Relaxed structures from a DFT study of the aqueous cleavage of the Si-Si bond of SiH2(OH)-Si(OH)3 (a cluster model of silicon) by HF2⁻; 3 further explicit waters

They can include metastable forms and fragments. Learned potentials proposed many of the starting structures.

The reactants' complex (2 F, 13 H, 7 O and 2 Si atoms, charge -1, singlet), relaxed in B3LYP-D4 in a continuum of water:
24
pbc="F F F"
O -1.133 1.543 -0.493
Si -0.237 1.155 -1.844
Si 1.103 -0.762 -1.568
O 1.861 -1.128 -2.994
O 2.269 -0.528 -0.442
O 0.206 -2.11 -1.309
F 0.025 -1.821 2.819
F -1.17 -2.321 0.901
O 0.079 2.457 1.783
O -2.795 -0.291 0.457
O 1.674 0.227 2.03
H -1.778 0.856 -0.15
H -1.142 0.971 -3.016
H 0.607 2.35 -2.111
H 2.518 -0.502 -3.333
H 2.03 -0.223 0.484
H -0.315 -2.193 -0.466
H -0.518 -2.058 1.955
H 0.582 3.258 1.572
H -0.371 2.206 0.939
H -3.455 -0.564 -0.198
H -2.239 -1.095 0.621
H 1.082 -0.472 2.378
H 1.118 1.044 1.988

The products' complex (2 F, 13 H, 7 O and 2 Si atoms, charge -1, singlet), relaxed in B3LYP-D4 in a continuum of water:
24
pbc="F F F"
O 1.219 2.149 -0.23
Si -0.318 2.794 0.053
Si -1.168 -1.694 1.795
O -2.176 -0.579 1.126
O -0.758 -2.865 0.718
O 0.159 -0.984 2.444
F -0.996 1.201 -0.479
F 0.327 4.318 0.563
O -0.272 -0.23 -2.646
O 1.011 -2.115 -1.199
O 2.034 -0.313 0.667
H 1.484 -2.757 -1.75
H -0.953 2.563 1.372
H -1.039 3.422 -1.079
H -1.78 0.104 0.537
H -0.119 -2.649 -0.01
H 1.745 0.563 0.316
H -0.572 0.334 -1.898
H 1.932 2.781 -0.055
H 0.895 -0.71 1.823
H -1.93 -2.345 2.871
H -1.087 -0.54 -3.071
H 1.814 -0.956 -0.044
H 0.55 -1.493 -1.824

An intermediate (2 F, 13 H, 7 O and 2 Si atoms, charge -1, singlet), relaxed in B3LYP-D4 in a continuum of water:
24
pbc="F F F"
O 1.735 -1.037 -1.956
Si 0.849 -1.396 -0.385
Si -0.206 0.696 -0.155
O -1.809 0.641 -0.553
O -0.04 1.345 1.363
O 0.486 1.807 -1.183
F 0.488 -0.917 -3.967
F -0.063 -1.908 1.157
O 3.132 1.406 -1.845
O -1.242 -0.52 3.03
O -3.476 -0.166 1.456
H 1.049 -0.963 -3.058
H 0.149 -2.508 -1.075
H 2.12 -1.644 0.346
H -2.451 0.348 0.144
H -0.421 0.824 2.104
H 0.105 2.699 -1.216
H 2.349 -0.271 -1.924
H 3.692 1.522 -1.063
H 2.244 1.73 -1.574
H -0.771 -1.187 2.471
H -1.091 -0.771 3.954
H -2.8 -0.295 2.162
H -4.029 0.567 1.767

An intermediate (2 F, 13 H, 7 O and 2 Si atoms, charge -1, singlet), relaxed in B3LYP-D4 in a continuum of water:
24
pbc="F F F"
O -1.743 0.526 0.748
Si -3.056 0.138 -0.126
Si 1.76 -0.981 1.857
O 1.676 0.739 2.112
O 2.482 -0.77 0.284
O 0.094 -1.249 1.281
F 0.348 -0.087 -3.037
F -2.775 0.416 -1.705
O 0.328 2.394 0.428
O -0.359 -2.193 -1.345
O 1.699 1.061 -1.464
H -1.022 -0.158 0.944
H -3.4 -1.292 -0.019
H -4.154 1.05 0.24
H 1.609 0.979 3.048
H 2.712 -1.606 -0.151
H -0.538 1.939 0.439
H -0.354 -1.924 1.814
H 0.843 1.876 1.1
H 1.143 1.645 -0.875
H 2.036 0.357 -0.834
H 0.947 0.452 -2.333
H -0.143 -1.849 -0.452
H -0.134 -1.463 -1.956

An intermediate (2 F, 13 H, 7 O and 2 Si atoms, charge -1, singlet), relaxed in B3LYP-D4 in a continuum of water:
24
pbc="F F F"
O 0.855 0.811 -1.431
Si -0.651 -0.807 -1.644
Si -0.616 -0.881 0.71
O 0.875 -1.308 1.272
O -1.102 0.572 1.316
O -1.588 -2.04 1.355
F -1.827 -2.024 -1.973
F -0.005 2.6 0.186
O 2.891 0.293 0.38
O -3.826 -2.533 -0.145
O 2.243 2.674 1.472
H 0.523 1.582 -0.878
H -1.372 0.298 -2.315
H 0.455 -1.431 -2.402
H 1.651 -0.76 0.998
H -0.704 1.401 0.915
H -2.46 -2.199 0.919
H 1.697 0.55 -0.996
H 3.832 0.065 0.385
H 2.805 1.182 0.818
H -4.499 -1.836 -0.142
H -3.301 -2.374 -0.956
H 1.37 2.725 0.987
H 2.753 3.44 1.168

An intermediate (2 F, 13 H, 7 O and 2 Si atoms, charge -1, singlet), relaxed in B3LYP-D4 in a continuum of water:
24
pbc="F F F"
O -0.56 -0.926 1.876
Si 0.657 -1.423 0.275
Si -0.193 0.559 -0.909
O 0.178 1.974 -0.038
O 0.284 0.879 -2.486
O -1.882 0.548 -1.059
F 1.703 -1.884 -1.053
F 1.187 -2.798 1.215
O 2.845 -0.163 -2.77
O -0.006 1.612 2.654
O -3.125 -0.673 1.029
H -0.349 -0.035 2.265
H 1.703 -0.585 0.976
H -0.52 -2.245 -0.201
H -0.064 2.83 -0.427
H 1.217 0.635 -2.684
H -2.311 1.249 -1.575
H -1.527 -0.903 1.646
H 3.539 0.347 -2.324
H 2.568 -0.843 -2.115
H 0.871 1.699 3.057
H 0.114 1.882 1.709
H -2.816 -0.226 0.203
H -3.512 -1.512 0.735

An intermediate (2 F, 13 H, 7 O and 2 Si atoms, charge -1, singlet), relaxed in B3LYP-D4 in a continuum of water:
24
pbc="F F F"
O -1.27 0.348 0.494
Si -2.54 -0.135 -0.577
Si 1.553 -0.986 2.486
O 1.787 0.733 2.304
O 1.926 -1.291 0.817
O -0.219 -1.047 2.255
F -1.872 0.994 -1.75
F -3.097 -1.211 0.642
O 0.644 1.957 0.194
O 0.137 -0.031 -3.29
O 2.15 0.336 -1.408
H -0.896 -0.268 1.275
H -2.282 -1.255 -1.511
H -3.796 0.646 -0.541
H 1.932 1.192 3.144
H 2.027 -2.232 0.612
H -0.54 1.058 0.266
H -0.72 -1.148 3.079
H 1.081 1.647 1.033
H 1.204 1.526 -0.501
H 2.061 -0.312 -0.668
H -0.622 0.337 -2.787
H -0.121 -0.943 -3.493
H 1.471 0.086 -2.075

An intermediate (2 F, 13 H, 7 O and 2 Si atoms, charge -1, singlet), relaxed in B3LYP-D4 in a continuum of water:
24
pbc="F F F"
O -1.695 0.76 -0.274
Si -2.029 -0.359 -1.48
Si 1.208 0.173 2.424
O 1.746 -0.662 0.812
O -0.483 0.132 2.089
O 1.441 1.757 1.798
F -2.269 0.917 -2.631
F -1.81 -1.735 -0.333
O 0.275 2.63 -0.55
O 0.497 -2.881 0.252
O 1.792 0.59 -1.488
H -1.324 0.415 0.574
H -0.895 -0.902 -2.275
H -3.43 -0.817 -1.665
H 1.311 -1.56 0.63
H -0.966 -0.52 2.619
H 0.694 2.453 0.326
H 2.248 2.198 2.103
H 1.247 1.398 -1.289
H -0.529 2.055 -0.526
H 1.747 -0.154 -0.069
H 0.365 -3.451 1.026
H -0.397 -2.511 0.042
H 1.258 0.074 -2.113
